Relaxed structures from a DFT study of interstitial F at the metastable form of the coincidence interface of RuAl(110) with O-terminated α-quartz SiO2(0001)

They can include metastable forms and reference structures, such as a clean host or a free molecule. Learned potentials proposed many of the starting structures, and made any amorphous part.

A periodic cell (Al66FO72Ru66Si30), relaxed in r2SCAN with the first 38 atoms held:
235
Lattice="0 8.4365 0 -14.9137 0 0 -0.3775 -0.368 24.6038" pbc="T T T"
Si -12.149 1.539 21.187
Si -7.109 1.477 21.15
Si -4.589 5.694 21.161
Si -9.642 5.775 21.164
Si -2.191 1.655 21.312
Si -14.53 5.957 21.252
O -5.841 2.028 22.003
O -3.254 6.054 22.018
O -13.243 0.809 22.143
O -10.845 1.827 22.109
O -10.687 4.999 22.146
O -5.65 5.104 22.238
O -13.221 6.101 22.187
O -8.434 6.204 22.179
O -8.008 0.705 22.294
O -0.905 1.721 22.322
O -3.345 1.263 22.426
O -0.666 5.483 22.448
Al -5.066 1.272 23.49
Al -14.29 1.354 23.508
Al -2.251 5.518 23.451
Ru -9.938 3.483 23.61
Ru -6.444 3.463 23.625
Al -11.145 5.762 23.739
Ru -9.379 7.643 23.668
Ru -12.75 7.711 23.694
Ru -3.587 7.673 23.72
Al -10.987 1.09 23.755
Al -8.199 1.656 23.828
Ru -0.695 3.489 23.822
Al -8.128 5.328 23.751
Al -14.022 5.457 23.793
Ru -6.732 7.784 23.785
Al -2.129 1.328 23.922
Ru -3.637 3.45 23.909
Al -5.231 5.747 23.873
Ru -0.716 7.587 23.914
Ru -12.616 3.34 23.998
Ru -6.24 1.719 1.11
Ru -12.245 1.819 1.058
Ru -3.239 5.911 1.116
Ru -9.243 5.961 1.141
Ru -0.341 6.01 1.148
Ru -9.26 1.73 1.187
Ru -0.243 1.705 1.205
Ru -3.335 1.761 1.192
Al -7.763 3.845 1.169
Ru -12.216 5.928 1.181
Ru -6.298 5.967 1.184
Al -10.739 8.053 1.158
Al -4.753 8.057 1.203
Al -1.74 3.82 1.298
Al -13.814 3.896 1.329
Al -10.634 3.877 1.317
Al -4.844 3.868 1.257
Al -13.653 8.064 1.264
Al -7.779 8.069 1.261
Al -1.855 8.107 1.281
Al -13.685 1.733 3.323
Al -10.761 1.747 3.303
Al -7.734 1.718 3.291
Al -4.809 1.746 3.312
Al -1.791 1.73 3.3
Ru -9.217 3.829 3.347
Ru -3.284 3.837 3.324
Ru -12.228 3.851 3.342
Ru -6.295 3.857 3.311
Al -10.718 5.946 3.3
Al -4.746 5.948 3.266
Al -13.73 5.961 3.305
Al -7.792 5.974 3.298
Al -1.797 5.959 3.303
Ru -12.209 8.059 3.306
Ru -9.271 8.076 3.306
Ru -6.254 8.057 3.314
Ru -3.296 8.069 3.316
Ru -0.29 8.065 3.324
Ru -0.305 3.841 3.378
Ru -12.23 1.725 5.444
Ru -9.251 1.75 5.436
Ru -6.265 1.749 5.44
Ru -3.289 1.739 5.412
Ru -0.291 1.738 5.415
Al -10.767 3.837 5.448
Al -4.765 3.848 5.399
Ru -9.255 5.933 5.434
Ru -0.315 5.948 5.417
Ru -12.226 5.951 5.415
Ru -6.257 5.953 5.376
Ru -3.265 5.957 5.407
Al -13.719 8.055 5.43
Al -10.744 8.06 5.42
Al -7.774 8.065 5.399
Al -4.751 8.069 5.406
Al -1.793 8.068 5.416
Al -13.693 3.842 5.468
Al -7.743 3.845 5.457
Al -1.809 3.841 5.464
Al -4.753 5.967 7.432
Al -13.739 1.728 7.544
Al -10.766 1.732 7.547
Al -7.731 1.726 7.528
Al -1.796 1.749 7.471
Ru -3.324 3.848 7.541
Ru -0.288 3.845 7.539
Al -10.748 5.936 7.525
Al -13.75 5.95 7.472
Al -7.709 5.962 7.461
Ru -9.289 8.048 7.521
Ru -6.217 8.073 7.466
Ru -3.255 8.062 7.526
Ru -0.327 8.053 7.523
Al -4.76 1.735 7.562
Ru -12.225 3.845 7.633
Ru -9.225 3.831 7.586
Ru -6.238 3.844 7.571
Al -1.796 5.945 7.59
Ru -12.238 8.041 7.555
Al -7.739 8.04 9.347
Al -1.789 3.936 9.515
Al -13.764 8.079 9.522
Ru -7.734 3.93 9.642
Ru -6.135 6 9.623
Al -1.793 7.971 9.647
Al -4.716 8.131 9.589
Ru -9.273 1.677 9.675
Ru -0.43 1.724 9.735
Ru -3.215 1.765 9.655
Al -13.801 3.752 9.696
Al -10.588 3.795 9.702
Al -4.83 3.792 9.727
Ru -12.331 5.889 9.718
Ru -3.41 5.947 9.688
Ru -9.177 5.963 9.704
Al -10.875 8.034 9.671
Ru -12.274 1.712 9.793
Ru -6.28 1.696 9.799
Ru -0.197 5.942 9.805
Ru -6.864 -0.128 11.531
Ru -10.724 5.831 11.539
Ru -9.159 8.003 11.574
Al -7.842 2.478 11.692
Ru -12.067 3.708 11.69
Al -1.868 5.708 11.711
Al -13.922 1.244 11.814
Ru -10.751 1.736 11.786
Al -4.48 1.6 11.897
Al -1.386 2.559 11.9
Al -7.08 5.658 11.883
Al -13.496 6.356 12.11
F -2.618 1.417 12.468
O -2.189 4.076 12.657
O -4.989 0.172 12.813
O -7.396 4.16 12.777
O -14.366 8.091 12.76
O -13.548 4.705 12.939
O -4.598 2.972 12.973
O -10.299 0.247 13.097
O -14.806 2.399 13.074
O -8.991 2.406 13.102
O -12.002 6.706 13.111
O -1.732 6.777 13.071
O -6.691 6.743 13.254
Si -3.424 3.705 13.756
Si -0.696 7.711 13.833
Si -13.986 3.533 13.968
Si -8.371 3.607 13.98
Si -5.843 7.909 14
Si -11.208 7.742 14.054
O -9.452 4.663 14.535
O -4.039 5.009 14.464
O -1.445 0.485 14.591
O -6.855 0.545 14.668
O -12.255 0.243 14.843
O -12.767 2.805 14.772
O -2.683 2.814 14.889
O -14.823 6.909 14.993
O -14.901 4.273 15.069
O -10.214 7.058 15.134
O -7.467 3.079 15.206
O -4.913 7.34 15.186
Si -2.041 1.552 15.643
Si -12.246 1.59 15.726
Si -4.402 5.918 15.742
Si -7.041 1.646 15.826
Si -9.565 5.727 15.761
Si -14.548 5.624 15.892
O -10.755 1.863 16.301
O -12.992 5.693 16.31
O -8.089 5.967 16.368
O -3.159 0.933 16.633
O -5.654 1.85 16.614
O -0.814 2.045 16.567
O -3.046 6.156 16.579
O -5.552 5.268 16.692
O -8.224 1.153 16.801
O -10.522 5.177 16.947
O -13.235 1.343 16.974
O -0.529 5.602 17.223
Si -9.676 1.42 17.441
Si -6.976 5.478 17.445
Si -4.471 1.238 17.519
Si -11.994 5.454 17.556
Si -14.682 1.51 17.657
Si -2.05 5.66 17.734
O -4.919 -0.156 18.184
O -10.088 0.028 18.152
O -7.428 4.098 18.171
O -2.475 4.194 18.235
O -15.19 0.099 18.265
O -12.503 4.161 18.375
O -9.58 2.611 18.529
O -12 6.733 18.549
O -6.876 6.619 18.587
O -4.184 2.292 18.716
O -14.577 2.582 18.858
O -2.081 6.706 18.964
Si -8.504 3.564 19.269
Si -5.934 7.712 19.301
Si -11.049 7.822 19.28
Si -3.414 3.54 19.363
Si -13.542 3.642 19.492
Si -1.117 7.886 19.478
O -6.806 0.475 19.923
O -11.92 0.591 19.901
O -4.423 4.647 19.938
O -9.244 4.831 19.923
O -14.415 4.855 20.096
O -2.067 0.546 20.172
O -7.817 2.754 20.473
O -10.236 7.122 20.482
O -5.108 7.072 20.516
O -2.498 3.064 20.618
O -15.01 7.34 20.601
O -12.727 2.961 20.693

A periodic cell (Al66FO72Ru66Si30), relaxed in r2SCAN with the first 38 atoms held:
235
Lattice="0 8.4365 0 -14.9137 0 0 -0.3775 -0.368 24.6038" pbc="T T T"
Si -12.149 1.539 21.187
Si -7.109 1.477 21.15
Si -4.589 5.694 21.161
Si -9.642 5.775 21.164
Si -2.191 1.655 21.312
Si -14.53 5.957 21.252
O -5.841 2.028 22.003
O -3.254 6.054 22.018
O -13.243 0.809 22.143
O -10.845 1.827 22.109
O -10.687 4.999 22.146
O -5.65 5.104 22.238
O -13.221 6.101 22.187
O -8.434 6.204 22.179
O -8.008 0.705 22.294
O -0.905 1.721 22.322
O -3.345 1.263 22.426
O -0.666 5.483 22.448
Al -5.066 1.272 23.49
Al -14.29 1.354 23.508
Al -2.251 5.518 23.451
Ru -9.938 3.483 23.61
Ru -6.444 3.463 23.625
Al -11.145 5.762 23.739
Ru -9.379 7.643 23.668
Ru -12.75 7.711 23.694
Ru -3.587 7.673 23.72
Al -10.987 1.09 23.755
Al -8.199 1.656 23.828
Ru -0.695 3.489 23.822
Al -8.128 5.328 23.751
Al -14.022 5.457 23.793
Ru -6.732 7.784 23.785
Al -2.129 1.328 23.922
Ru -3.637 3.45 23.909
Al -5.231 5.747 23.873
Ru -0.716 7.587 23.914
Ru -12.616 3.34 23.998
Ru -6.247 1.717 1.11
Ru -12.254 1.819 1.057
Ru -3.245 5.911 1.119
Ru -9.249 5.961 1.141
Ru -0.352 6.009 1.149
Ru -9.267 1.731 1.186
Ru -0.25 1.706 1.208
Ru -3.34 1.76 1.192
Al -7.771 3.846 1.167
Ru -12.225 5.929 1.181
Ru -6.303 5.967 1.183
Al -10.749 8.053 1.157
Al -4.76 8.057 1.203
Al -1.748 3.819 1.298
Al -13.825 3.896 1.329
Al -10.644 3.878 1.315
Al -4.849 3.867 1.256
Al -13.664 8.064 1.263
Al -7.786 8.069 1.26
Al -1.862 8.107 1.282
Al -13.707 1.733 3.327
Al -10.782 1.746 3.299
Al -7.748 1.719 3.291
Al -4.823 1.746 3.307
Al -1.803 1.729 3.307
Ru -9.236 3.83 3.342
Ru -3.297 3.834 3.325
Ru -12.248 3.851 3.341
Ru -6.309 3.856 3.305
Al -10.739 5.947 3.295
Al -4.759 5.947 3.268
Al -13.752 5.961 3.307
Al -7.801 5.973 3.301
Al -1.817 5.958 3.315
Ru -12.229 8.059 3.305
Ru -9.288 8.076 3.301
Ru -6.269 8.057 3.312
Ru -3.31 8.07 3.316
Ru -0.309 8.064 3.327
Ru -0.323 3.841 3.381
Ru -12.259 1.724 5.442
Ru -9.278 1.749 5.427
Ru -6.278 1.749 5.436
Ru -3.314 1.736 5.418
Ru -0.317 1.734 5.43
Al -10.799 3.837 5.438
Al -7.769 3.846 5.438
Al -4.782 3.849 5.394
Ru -9.288 5.934 5.422
Ru -0.341 5.946 5.43
Ru -12.258 5.951 5.416
Ru -6.268 5.952 5.383
Ru -3.297 5.956 5.418
Al -13.747 8.054 5.434
Al -10.774 8.06 5.415
Al -7.802 8.064 5.39
Al -4.768 8.064 5.404
Al -1.816 8.066 5.422
Al -13.723 3.84 5.472
Al -1.829 3.838 5.468
Al -7.753 5.968 7.428
Ru -6.251 8.082 7.449
Al -10.804 1.733 7.538
Al -7.773 1.723 7.512
Al -1.831 1.745 7.492
Ru -6.279 3.828 7.542
Ru -3.35 3.855 7.535
Al -13.785 5.948 7.492
Al -10.788 5.937 7.52
Al -4.791 5.967 7.505
Ru -9.33 8.049 7.513
Ru -3.287 8.055 7.529
Ru -0.355 8.055 7.54
Al -13.766 1.725 7.561
Al -4.766 1.734 7.589
Ru -12.258 3.847 7.627
Ru -9.262 3.829 7.564
Ru -0.314 3.833 7.558
Al -1.82 5.944 7.6
Ru -12.274 8.042 7.555
Al -7.773 8.088 9.34
Al -1.827 3.94 9.508
Al -13.792 8.071 9.544
Al -4.878 3.814 9.648
Ru -7.793 3.936 9.604
Ru -6.317 5.995 9.613
Al -1.826 7.972 9.647
Al -4.774 8.11 9.561
Ru -9.329 1.676 9.665
Al -13.824 3.762 9.707
Al -10.621 3.814 9.68
Ru -12.377 5.901 9.73
Ru -3.424 5.946 9.674
Ru -9.228 5.995 9.672
Al -10.922 8.041 9.677
Ru -12.291 1.725 9.788
Ru -6.317 1.708 9.768
Ru -0.442 1.711 9.795
Ru -3.195 1.759 9.762
Ru -0.274 5.933 9.852
Ru -10.721 5.864 11.523
Ru -6.845 8.161 11.546
Al -7.83 2.46 11.629
Ru -9.156 8.019 11.556
Ru -12.056 3.727 11.687
Al -4.698 1.647 11.763
Ru -10.767 1.748 11.806
Al -13.8 1.279 11.86
Al -1.206 2.697 11.865
Al -6.67 5.503 11.937
Al -1.898 5.698 11.851
F -3.637 5.964 11.892
Al -13.442 6.386 12.125
O -2.097 4.016 12.74
O -4.971 0.201 12.776
O -7.248 4.08 12.789
O -14.258 8.127 12.808
O -8.96 2.435 13.047
O -4.454 2.857 12.987
O -13.474 4.746 12.97
O -10.244 0.271 13.111
O -14.715 2.455 13.11
O -11.943 6.729 13.127
O -1.442 6.633 13.22
O -6.538 6.669 13.261
Si -3.359 3.664 13.794
Si -0.569 7.755 13.893
Si -13.925 3.602 14.023
Si -8.293 3.584 13.959
Si -5.743 7.892 13.986
Si -11.15 7.766 14.068
O -1.51 0.545 14.397
O -9.345 4.674 14.507
O -4.042 4.94 14.488
O -6.814 0.464 14.673
O -12.191 0.284 14.846
O -12.744 2.857 14.871
O -2.646 2.817 14.969
O -14.862 4.413 15.061
O -10.158 7.06 15.137
O -7.428 3.012 15.193
O -14.764 7.13 15.205
O -4.777 7.344 15.153
Si -1.977 1.517 15.616
Si -9.501 5.722 15.744
Si -4.333 5.907 15.739
Si -12.172 1.612 15.757
Si -6.977 1.589 15.816
Si -14.491 5.729 15.941
O -10.66 1.868 16.284
O -12.922 5.728 16.308
O -0.657 1.933 16.441
O -8.034 5.968 16.365
O -5.558 1.803 16.55
O -2.958 6.121 16.55
O -3.046 0.899 16.665
O -5.496 5.312 16.709
O -8.137 1.125 16.832
O -10.467 5.158 16.921
O -13.111 1.321 17.039
O -0.452 5.612 17.281
Si -9.601 1.422 17.442
Si -4.394 1.224 17.504
Si -11.928 5.459 17.549
Si -6.928 5.499 17.454
Si -14.595 1.489 17.64
Si -1.991 5.662 17.744
O -4.867 -0.149 18.195
O -10.039 0.05 18.172
O -7.371 4.122 18.191
O -15.137 0.113 18.29
O -2.421 4.203 18.258
O -12.46 4.18 18.375
O -9.523 2.63 18.509
O -11.933 6.737 18.538
O -6.851 6.651 18.583
O -4.147 2.312 18.679
O -14.565 2.626 18.785
O -2.067 6.733 18.949
Si -8.467 3.584 19.27
Si -5.904 7.733 19.303
Si -11.013 7.838 19.285
Si -3.392 3.552 19.36
Si -13.528 3.657 19.468
Si -1.098 7.902 19.48
O -6.784 0.494 19.915
O -11.906 0.59 19.903
O -4.413 4.656 19.928
O -9.231 4.842 19.916
O -14.402 4.864 20.088
O -2.057 0.562 20.158
O -7.809 2.765 20.483
O -10.218 7.134 20.495
O -5.1 7.08 20.524
O -2.502 3.069 20.628
O -15.013 7.344 20.613
O -12.74 2.948 20.671

A periodic cell (Al66FO72Ru66Si30), relaxed in r2SCAN with the first 38 atoms held:
235
Lattice="0 8.4365 0 -14.9137 0 0 -0.3775 -0.368 24.6038" pbc="T T T"
Si -12.149 1.539 21.187
Si -7.109 1.477 21.15
Si -4.589 5.694 21.161
Si -9.642 5.775 21.164
Si -2.191 1.655 21.312
Si -14.53 5.957 21.252
O -5.841 2.028 22.003
O -3.254 6.054 22.018
O -13.243 0.809 22.143
O -10.845 1.827 22.109
O -10.687 4.999 22.146
O -5.65 5.104 22.238
O -13.221 6.101 22.187
O -8.434 6.204 22.179
O -8.008 0.705 22.294
O -0.905 1.721 22.322
O -3.345 1.263 22.426
O -0.666 5.483 22.448
Al -5.066 1.272 23.49
Al -14.29 1.354 23.508
Al -2.251 5.518 23.451
Ru -9.938 3.483 23.61
Ru -6.444 3.463 23.625
Al -11.145 5.762 23.739
Ru -9.379 7.643 23.668
Ru -12.75 7.711 23.694
Ru -3.587 7.673 23.72
Al -10.987 1.09 23.755
Al -8.199 1.656 23.828
Ru -0.695 3.489 23.822
Al -8.128 5.328 23.751
Al -14.022 5.457 23.793
Ru -6.732 7.784 23.785
Al -2.129 1.328 23.922
Ru -3.637 3.45 23.909
Al -5.231 5.747 23.873
Ru -0.716 7.587 23.914
Ru -12.616 3.34 23.998
Ru -6.237 1.723 1.109
Ru -12.244 1.824 1.06
Ru -3.234 5.918 1.118
Ru -9.24 5.966 1.142
Ru -9.259 1.737 1.188
Ru -0.239 1.712 1.208
Ru -3.329 1.768 1.193
Al -7.758 3.849 1.169
Ru -12.214 5.937 1.183
Ru -6.296 5.974 1.184
Ru -0.338 6.016 1.153
Al -10.737 8.059 1.163
Al -4.747 8.063 1.205
Al -1.734 3.828 1.299
Al -13.809 3.904 1.331
Al -10.636 3.885 1.317
Al -4.839 3.874 1.257
Al -13.651 8.071 1.265
Al -7.777 8.076 1.262
Al -1.851 8.114 1.289
Al -13.677 1.75 3.329
Al -7.727 1.731 3.293
Al -1.78 1.742 3.305
Al -10.765 1.76 3.303
Al -4.799 1.757 3.311
Ru -9.216 3.843 3.344
Ru -3.273 3.849 3.322
Ru -12.221 3.869 3.35
Ru -6.289 3.865 3.307
Al -13.724 5.975 3.313
Al -10.716 5.963 3.305
Al -7.785 5.986 3.298
Al -4.739 5.957 3.264
Al -1.786 5.972 3.314
Ru -12.207 8.075 3.31
Ru -9.263 8.091 3.312
Ru -6.247 8.068 3.315
Ru -3.293 8.08 3.326
Ru -0.279 8.081 3.332
Ru -0.296 3.855 3.381
Ru -9.256 1.77 5.428
Ru -6.251 1.76 5.438
Ru -3.275 1.75 5.411
Ru -0.274 1.76 5.427
Al -7.741 3.862 5.438
Al -4.749 3.862 5.388
Ru -12.221 5.974 5.43
Ru -9.247 5.966 5.429
Ru -6.245 5.965 5.375
Ru -3.26 5.979 5.412
Ru -0.297 5.972 5.431
Al -10.751 8.084 5.421
Al -7.756 8.088 5.41
Al -4.759 8.087 5.429
Al -1.77 8.088 5.418
Ru -12.223 1.754 5.462
Al -13.688 3.868 5.478
Al -10.754 3.866 5.461
Al -1.79 3.863 5.464
Al -13.704 8.08 5.452
Al -7.704 5.993 7.446
Al -4.754 5.988 7.44
Al -7.739 1.754 7.494
Al -1.786 1.781 7.476
Ru -6.233 3.859 7.528
Ru -3.303 3.874 7.529
Al -13.73 5.99 7.504
Al -10.741 5.967 7.524
Ru -9.292 8.091 7.511
Ru -6.226 8.072 7.515
Ru -3.231 8.086 7.521
Al -13.732 1.759 7.584
Al -10.747 1.782 7.573
Al -4.738 1.752 7.551
Ru -12.225 3.867 7.645
Ru -9.192 3.876 7.58
Ru -0.27 3.872 7.561
Al -1.778 5.975 7.585
Ru -12.217 8.091 7.587
Ru -0.315 8.09 7.55
Al -7.834 8.206 9.394
Al -1.775 4.009 9.518
Al -4.803 3.786 9.639
Ru -9.185 6.017 9.642
Al -13.742 8.126 9.552
Al -4.622 8.235 9.552
Ru -6.296 1.734 9.682
Ru -9.237 1.801 9.711
Ru -3.164 1.825 9.729
Al -13.78 3.816 9.732
Al -10.578 3.878 9.661
Ru -7.625 4.044 9.659
Ru -12.266 5.945 9.713
Ru -3.411 5.97 9.673
Ru -6.119 6.069 9.705
Al -1.791 8.011 9.663
Al -10.798 8.111 9.708
Ru -0.472 1.779 9.789
Ru -0.191 6.004 9.827
Ru -12.271 1.763 9.881
Ru -6.468 7.824 11.334
Ru -10.662 5.884 11.589
Ru -9.113 8.024 11.591
Al -1.813 5.849 11.713
Al -14.056 1.279 11.83
Al -4.63 1.622 11.822
Ru -10.637 1.84 11.767
Al -7.536 2.73 11.78
Ru -11.895 3.835 11.751
Al -1.597 2.634 11.914
Al -7.819 5.798 11.944
Al -13.558 6.331 12.033
O -5.035 0.123 12.744
F -5.951 2.524 12.697
O -1.96 4.309 12.771
O -14.428 8.174 12.794
O -3.336 2.379 12.882
O -7.609 4.372 12.933
O -13.479 4.695 12.937
O -12.07 6.798 12.997
O -1.856 6.962 13.048
O -10.324 0.307 13.064
O -8.771 2.295 13.065
O -14.852 2.457 13.069
O -6.855 6.839 13.187
Si -3.074 3.695 13.84
Si -0.773 7.824 13.826
Si -13.989 3.55 13.968
Si -11.223 7.752 13.982
Si -5.882 7.874 13.97
Si -8.446 3.535 14.055
O -4.203 4.729 14.337
O -1.537 0.656 14.495
O -6.776 0.529 14.735
O -9.635 4.424 14.683
O -12.806 2.769 14.791
O -12.235 0.217 14.859
O -14.87 4.352 15.049
O -14.98 7.006 15.031
O -10.233 6.953 14.991
O -4.9 7.165 15.021
O -7.472 3.054 15.249
O -2.454 3.064 15.178
Si -4.462 5.735 15.613
Si -12.214 1.57 15.73
Si -1.957 1.624 15.716
Si -9.65 5.658 15.748
Si -7.012 1.639 15.873
Si -14.589 5.71 15.88
O -10.699 1.851 16.251
O -13.039 5.829 16.311
O -8.151 5.908 16.309
O -3.084 5.957 16.429
O -5.618 1.886 16.639
O -0.656 1.959 16.581
O -5.62 5.193 16.606
O -3.116 0.991 16.65
O -8.188 1.121 16.846
O -13.114 1.303 17.048
O -10.591 5.257 16.997
O -0.564 5.607 17.21
Si -9.666 1.402 17.434
Si -7.022 5.457 17.391
Si -4.442 1.257 17.542
Si -12.074 5.513 17.57
Si -14.571 1.44 17.714
Si -2.1 5.64 17.67
O -10.122 0.011 18.125
O -4.907 -0.15 18.164
O -7.456 4.099 18.162
O -15.131 0.039 18.283
O -12.588 4.185 18.326
O -2.464 4.192 18.261
O -9.593 2.596 18.523
O -6.869 6.634 18.496
O -12.069 6.748 18.612
O -4.166 2.283 18.758
O -2.173 6.769 18.832
O -14.544 2.514 18.915
Si -8.52 3.555 19.266
Si -5.94 7.707 19.268
Si -11.062 7.823 19.285
Si -3.402 3.542 19.389
Si -1.159 7.869 19.445
Si -13.545 3.635 19.503
O -6.803 0.466 19.92
O -11.917 0.6 19.902
O -4.425 4.641 19.944
O -9.254 4.821 19.926
O -2.068 0.564 20.145
O -14.426 4.836 20.112
O -7.818 2.746 20.46
O -10.225 7.122 20.469
O -5.123 7.05 20.481
O -2.485 3.078 20.642
O -15.092 7.296 20.587
O -12.682 2.979 20.683

A periodic cell (Al66FO72Ru66Si30), relaxed in r2SCAN with the first 38 atoms held:
235
Lattice="0 8.4365 0 -14.9137 0 0 -0.3775 -0.368 24.6038" pbc="T T T"
Si -12.149 1.539 21.187
Si -7.109 1.477 21.15
Si -4.589 5.694 21.161
Si -9.642 5.775 21.164
Si -2.191 1.655 21.312
Si -14.53 5.957 21.252
O -5.841 2.028 22.003
O -3.254 6.054 22.018
O -13.243 0.809 22.143
O -10.845 1.827 22.109
O -10.687 4.999 22.146
O -5.65 5.104 22.238
O -13.221 6.101 22.187
O -8.434 6.204 22.179
O -8.008 0.705 22.294
O -0.905 1.721 22.322
O -3.345 1.263 22.426
O -0.666 5.483 22.448
Al -5.066 1.272 23.49
Al -14.29 1.354 23.508
Al -2.251 5.518 23.451
Ru -9.938 3.483 23.61
Ru -6.444 3.463 23.625
Al -11.145 5.762 23.739
Ru -9.379 7.643 23.668
Ru -12.75 7.711 23.694
Ru -3.587 7.673 23.72
Al -10.987 1.09 23.755
Al -8.199 1.656 23.828
Ru -0.695 3.489 23.822
Al -8.128 5.328 23.751
Al -14.022 5.457 23.793
Ru -6.732 7.784 23.785
Al -2.129 1.328 23.922
Ru -3.637 3.45 23.909
Al -5.231 5.747 23.873
Ru -0.716 7.587 23.914
Ru -12.616 3.34 23.998
Ru -6.227 1.722 1.108
Ru -12.24 1.822 1.06
Ru -3.229 5.916 1.117
Ru -9.234 5.964 1.14
Ru -9.251 1.734 1.186
Ru -0.236 1.709 1.207
Ru -3.323 1.766 1.195
Al -7.75 3.847 1.168
Ru -12.209 5.932 1.183
Ru -6.289 5.971 1.185
Ru -0.332 6.013 1.151
Al -10.731 8.056 1.159
Al -4.739 8.06 1.204
Al -1.73 3.825 1.301
Al -13.807 3.9 1.331
Al -10.626 3.881 1.315
Al -4.83 3.873 1.258
Al -13.646 8.068 1.266
Al -7.768 8.074 1.261
Al -1.843 8.111 1.286
Al -13.677 1.742 3.328
Al -7.708 1.725 3.285
Al -1.776 1.736 3.312
Al -10.747 1.754 3.296
Al -4.774 1.753 3.317
Ru -9.197 3.838 3.34
Ru -3.262 3.845 3.328
Ru -12.212 3.859 3.342
Ru -6.271 3.863 3.309
Al -13.718 5.967 3.311
Al -10.703 5.954 3.3
Al -7.769 5.983 3.295
Al -4.722 5.955 3.267
Al -1.774 5.966 3.308
Ru -12.196 8.067 3.309
Ru -9.253 8.083 3.305
Ru -6.228 8.065 3.311
Ru -3.273 8.074 3.323
Ru -0.271 8.074 3.334
Ru -0.288 3.846 3.383
Ru -12.207 1.738 5.438
Ru -0.276 1.749 5.436
Ru -9.22 1.761 5.412
Ru -6.218 1.761 5.433
Ru -3.253 1.75 5.443
Al -10.741 3.852 5.441
Al -7.705 3.856 5.445
Al -4.732 3.862 5.402
Ru -9.224 5.946 5.426
Ru -12.206 5.963 5.419
Ru -6.226 5.965 5.372
Ru -3.231 5.968 5.412
Ru -0.29 5.959 5.431
Al -13.7 8.067 5.446
Al -10.724 8.071 5.417
Al -7.735 8.079 5.39
Al -4.715 8.08 5.412
Al -1.761 8.082 5.436
Al -1.779 3.849 5.478
Al -13.671 3.855 5.472
Al -4.725 5.985 7.427
Al -13.71 1.738 7.532
Al -7.678 1.744 7.484
Al -10.714 1.75 7.512
Al -1.76 1.759 7.548
Al -13.723 5.967 7.497
Al -10.709 5.958 7.515
Al -7.665 5.981 7.456
Ru -9.244 8.067 7.496
Ru -6.172 8.095 7.469
Al -4.712 1.754 7.603
Ru -12.184 3.871 7.627
Ru -9.175 3.855 7.558
Ru -6.198 3.857 7.573
Ru -3.29 3.863 7.557
Ru -0.251 3.856 7.557
Al -1.76 5.965 7.601
Ru -12.206 8.055 7.564
Ru -3.217 8.086 7.552
Ru -0.293 8.063 7.566
Al -7.703 8.062 9.332
Al -1.757 3.958 9.497
Ru -9.175 1.719 9.618
Ru -7.685 3.965 9.639
Ru -6.083 6.031 9.635
Al -13.695 8.097 9.569
Al -10.805 8.065 9.631
Al -4.674 8.174 9.611
Ru -12.147 1.786 9.69
Al -13.756 3.784 9.713
Al -10.495 3.835 9.681
Al -4.788 3.806 9.732
Ru -12.269 5.888 9.718
Ru -9.135 5.991 9.682
Ru -3.39 5.974 9.678
Al -1.766 8.014 9.684
Ru -6.254 1.725 9.796
Ru -0.287 1.717 9.808
Ru -3.146 1.802 9.841
Ru -0.187 5.959 9.873
Ru -6.824 -0.167 11.523
Ru -10.697 5.844 11.532
Ru -10.626 1.736 11.642
Ru -9.123 8.002 11.552
Al -7.844 2.489 11.69
Ru -11.994 3.72 11.663
Al -1.938 5.703 11.741
Al -4.612 1.623 11.847
Al -1.542 2.639 11.797
Al -7.14 5.684 11.875
Al -14.27 1.118 12.032
Al -13.599 6.25 12.114
F -12.734 1.507 12.694
O -2.306 4.081 12.678
O -4.952 0.138 12.783
O -7.399 4.173 12.762
O -13.501 4.577 12.943
O -14.606 7.978 12.881
O -10.331 0.247 13.021
O -12.101 6.751 13.042
O -15.07 2.443 13.143
O -4.558 2.796 13.126
O -8.902 2.349 13.159
O -1.938 6.669 13.182
O -6.684 6.75 13.254
Si -3.468 3.704 13.83
Si -0.95 7.663 13.921
Si -14.123 3.507 14.011
Si -8.327 3.596 13.995
Si -11.253 7.756 13.99
Si -5.82 7.918 13.989
O -1.773 0.532 14.43
O -9.445 4.615 14.539
O -4.169 4.992 14.474
O -6.818 0.575 14.649
O -12.244 0.208 14.896
O -12.98 2.774 14.92
O -2.68 2.92 15.007
O -15.005 4.425 15.001
O -10.228 7.022 15.013
O -7.391 3.119 15.218
O -15.136 7.047 15.228
O -4.901 7.363 15.191
Si -2.094 1.567 15.638
Si -9.61 5.721 15.721
Si -12.304 1.556 15.77
Si -7.035 1.658 15.819
Si -4.443 5.926 15.755
Si -14.662 5.695 15.943
O -10.808 1.902 16.303
O -13.091 5.799 16.298
O -0.732 1.913 16.433
O -8.158 5.977 16.385
O -3.063 6.116 16.573
O -3.153 0.979 16.707
O -8.268 1.176 16.738
O -5.674 1.833 16.659
O -5.601 5.317 16.716
O -10.616 5.196 16.877
O -13.212 1.228 17.067
O -0.565 5.504 17.312
Si -9.71 1.431 17.413
Si -12.071 5.486 17.517
Si -7.035 5.494 17.454
Si -4.497 1.221 17.564
Si -14.694 1.446 17.646
Si -2.104 5.612 17.759
O -10.115 0.029 18.117
O -4.935 -0.199 18.179
O -7.456 4.099 18.167
O -2.557 4.14 18.22
O -0.351 0.067 18.263
O -12.59 4.175 18.307
O -9.592 2.598 18.527
O -6.935 6.624 18.61
O -12.018 6.726 18.556
O -4.249 2.244 18.797
O -14.637 2.571 18.811
O -2.141 6.666 18.988
Si -8.52 3.553 19.269
Si -5.958 7.697 19.306
Si -11.051 7.816 19.266
Si -3.46 3.507 19.386
Si -13.588 3.625 19.452
Si -1.17 7.853 19.487
O -6.806 0.479 19.922
O -11.911 0.574 19.917
O -4.446 4.636 19.95
O -9.258 4.815 19.931
O -14.431 4.833 20.113
O -2.097 0.528 20.187
O -7.822 2.75 20.472
O -10.218 7.117 20.46
O -5.122 7.065 20.517
O -12.739 2.935 20.63
O -2.502 3.064 20.621
O -15.033 7.326 20.592
